Relaxed structures: F-43m GaAs(110) on I-42d ZnSiAs2(101)

3 cells of GaAs(110) on 2 of ZnSiAs2(101), with [001] along [010]; the film is strained by +2.2% and −1.0% in the plane and +0.1% along its normal. The learned potential PET-MAD placed the film on the substrate, for up to three pairs of terminations. DFT then relaxed up to 6 Å on each side of the interface, with the rest of the substrate held and the rest of the film rigid, and the same atoms of each slab alone.

The interface (76 As, 36 Ga, 20 Si and 20 Zn atoms), relaxed in r2SCAN+rVV10:
152
Lattice="5.5918 0 0 0 12.2522 0 0 0 64" pbc="T T F"
As 1.811 1.494 7.719
Zn 0.092 0.059 8.234
Zn 0.426 3.081 8.951
As 1.569 5.228 9.121
As 4.024 11.009 9.21
Si 2.779 0.737 9.733
As 1.378 8.838 10.167
Si 0.317 6.821 10.254
As 4.142 2.592 10.412
Si 2.823 4.456 10.979
Si 5.558 10.576 10.998
As 1.399 0.14 11.588
As 4.135 6.328 11.624
Zn 2.725 8.251 12.203
Zn 0.024 2.031 12.271
As 1.479 3.9 12.863
As 4.254 10.025 12.884
Zn 0 5.745 13.495
Zn 2.796 11.871 13.495
As 4.194 1.502 14.18
As 1.398 7.628 14.18
Si 2.796 3.32 14.739
Si 0 9.446 14.739
As 4.123 5.171 15.361
As 1.327 11.297 15.361
Si 0 0.895 15.983
Si 2.796 7.021 15.983
As 1.398 2.713 16.542
As 4.194 8.84 16.542
Zn 0 4.596 17.227
Zn 2.796 10.722 17.227
As 4.264 0.321 17.849
As 1.468 6.447 17.849
Zn 2.796 2.171 18.471
Zn 0 8.297 18.471
As 4.194 4.054 19.155
As 1.398 10.18 19.155
Si 2.796 5.872 19.715
Si 0 11.998 19.715
As 1.327 1.597 20.337
As 4.123 7.723 20.337
Si 0 3.447 20.958
Si 2.796 9.573 20.958
As 1.398 5.266 21.518
As 4.194 11.392 21.518
Zn 2.796 1.022 22.202
Zn 0 7.148 22.202
As 4.264 2.873 22.824
As 1.468 8.999 22.824
Zn 2.796 4.723 23.446
Zn 0 10.849 23.446
As 1.398 0.48 24.131
As 4.194 6.606 24.131
Si 0 2.298 24.69
Si 2.796 8.424 24.69
As 1.327 4.149 25.312
As 4.123 10.275 25.312
Si 0 5.999 25.934
Si 2.796 12.125 25.934
As 4.194 1.691 26.493
As 1.398 7.817 26.493
Zn 0.066 9.76 27.111
Zn 2.748 3.518 27.232
As 4.284 5.332 27.836
As 1.454 11.658 27.753
Zn 2.828 7.195 28.333
Zn 5.478 1.153 28.6
As 4.128 9.163 28.871
As 1.415 2.977 29.317
Si 2.82 11.032 29.54
Si 0.008 4.812 29.764
As 1.357 6.689 30.19
As 4.159 0.435 30.65
Si 0.042 8.62 30.56
As 1.114 10.643 31.041
Si 2.79 2.299 31.165
As 4.196 4.219 31.697
Zn 2.819 6.219 32.077
As 4.342 8.093 32.385
Zn 2.77 9.781 32.465
As 1.568 1.998 33.561
Ga 0.068 4.008 33.796
As 1.489 6 34.077
Ga 0.403 12.153 34.209
Ga 0.131 8.009 34.316
As 1.509 10.037 34.426
Ga 2.875 1.969 35.837
As 4.323 3.938 35.911
As 4.293 12.195 35.986
Ga 2.864 5.928 36.059
As 4.24 7.984 36.21
Ga 2.992 10.087 36.274
As 1.536 1.931 37.962
Ga 0.081 3.918 38.006
Ga 0.114 12.187 38.043
As 1.49 5.943 38.077
Ga 0.147 8.005 38.103
As 1.462 10.113 38.145
Ga 2.909 1.911 40.059
As 4.292 3.954 40.058
Ga 2.909 5.995 40.059
As 4.292 8.038 40.058
Ga 2.909 10.079 40.059
As 4.292 12.122 40.058
As 1.497 1.912 42.058
Ga 0.114 3.953 42.058
As 1.497 5.996 42.058
Ga 0.114 8.037 42.058
As 1.497 10.08 42.058
Ga 0.114 12.121 42.058
Ga 2.909 1.911 44.058
As 4.292 3.954 44.057
Ga 2.909 5.995 44.058
As 4.292 8.038 44.057
Ga 2.909 10.079 44.058
As 4.292 12.122 44.057
As 1.497 1.912 46.057
Ga 0.114 3.953 46.057
As 1.497 5.996 46.057
Ga 0.114 8.037 46.057
As 1.497 10.08 46.057
Ga 0.114 12.121 46.057
Ga 2.909 1.911 48.057
As 4.292 3.954 48.057
Ga 2.909 5.995 48.057
As 4.292 8.038 48.057
Ga 2.909 10.079 48.057
As 4.292 12.122 48.057
As 1.497 1.912 50.056
Ga 0.114 3.953 50.056
As 1.497 5.996 50.056
Ga 0.114 8.037 50.056
As 1.497 10.08 50.056
Ga 0.114 12.121 50.056
Ga 2.924 1.912 52.039
Ga 2.924 5.996 52.039
Ga 2.924 10.08 52.039
As 4.317 3.954 52.069
As 4.317 8.038 52.069
As 4.317 12.122 52.069
As 1.489 1.909 54.04
As 1.489 5.993 54.04
As 1.489 10.077 54.04
Ga 0.101 3.951 54.133
Ga 0.101 8.035 54.133
Ga 0.101 12.119 54.133
Ga 3.315 1.907 55.631
Ga 3.315 5.991 55.631
Ga 3.315 10.075 55.631
As 4.484 3.947 56.288
As 4.484 8.031 56.288
As 4.484 12.115 56.288

The strained slab of F-43m GaAs(110) alone (36 As and 36 Ga atoms), relaxed in r2SCAN+rVV10:
72
Lattice="5.5918 0 0 0 12.2522 0 0 0 35.84" pbc="T T F"
As 1.689 1.906 6.693
As 1.689 5.99 6.693
As 1.689 10.074 6.693
Ga 0.527 3.949 7.358
Ga 0.527 8.033 7.359
Ga 0.527 12.116 7.358
Ga 2.899 1.907 8.844
Ga 2.899 5.991 8.844
Ga 2.899 10.075 8.844
As 4.289 3.949 8.937
As 4.289 8.033 8.937
As 4.289 12.117 8.937
As 1.524 1.907 10.903
Ga 0.134 3.949 10.939
As 1.524 5.991 10.903
Ga 0.134 8.033 10.939
As 1.524 10.075 10.903
Ga 0.134 12.117 10.939
Ga 2.918 1.905 12.919
As 4.301 3.947 12.919
Ga 2.918 5.989 12.919
As 4.301 8.031 12.919
Ga 2.918 10.073 12.919
As 4.301 12.116 12.919
As 1.505 1.905 14.919
Ga 0.122 3.947 14.919
As 1.505 5.989 14.919
Ga 0.122 8.031 14.919
As 1.505 10.074 14.919
Ga 0.122 12.115 14.919
Ga 2.918 1.905 16.919
As 4.301 3.947 16.918
Ga 2.918 5.989 16.919
As 4.301 8.031 16.918
Ga 2.918 10.073 16.919
As 4.301 12.116 16.918
As 1.505 1.905 18.918
Ga 0.122 3.947 18.918
As 1.505 5.989 18.918
Ga 0.122 8.031 18.918
As 1.505 10.074 18.918
Ga 0.122 12.115 18.918
Ga 2.918 1.905 20.918
As 4.301 3.947 20.918
Ga 2.918 5.989 20.918
As 4.301 8.031 20.918
Ga 2.918 10.073 20.918
As 4.301 12.116 20.918
As 1.505 1.905 22.917
Ga 0.122 3.947 22.917
As 1.505 5.989 22.917
Ga 0.122 8.031 22.917
As 1.505 10.074 22.917
Ga 0.122 12.115 22.917
Ga 2.932 1.905 24.9
As 4.325 3.947 24.93
Ga 2.932 5.989 24.9
As 4.325 8.031 24.93
Ga 2.932 10.073 24.9
As 4.325 12.116 24.93
As 1.498 1.902 26.901
As 1.498 5.987 26.901
As 1.498 10.07 26.901
Ga 0.109 3.945 26.994
Ga 0.109 8.029 26.994
Ga 0.109 12.113 26.994
Ga 3.324 1.9 28.492
Ga 3.324 5.984 28.492
Ga 3.324 10.068 28.492
As 4.493 3.941 29.149
As 4.493 8.025 29.149
As 4.493 12.109 29.149
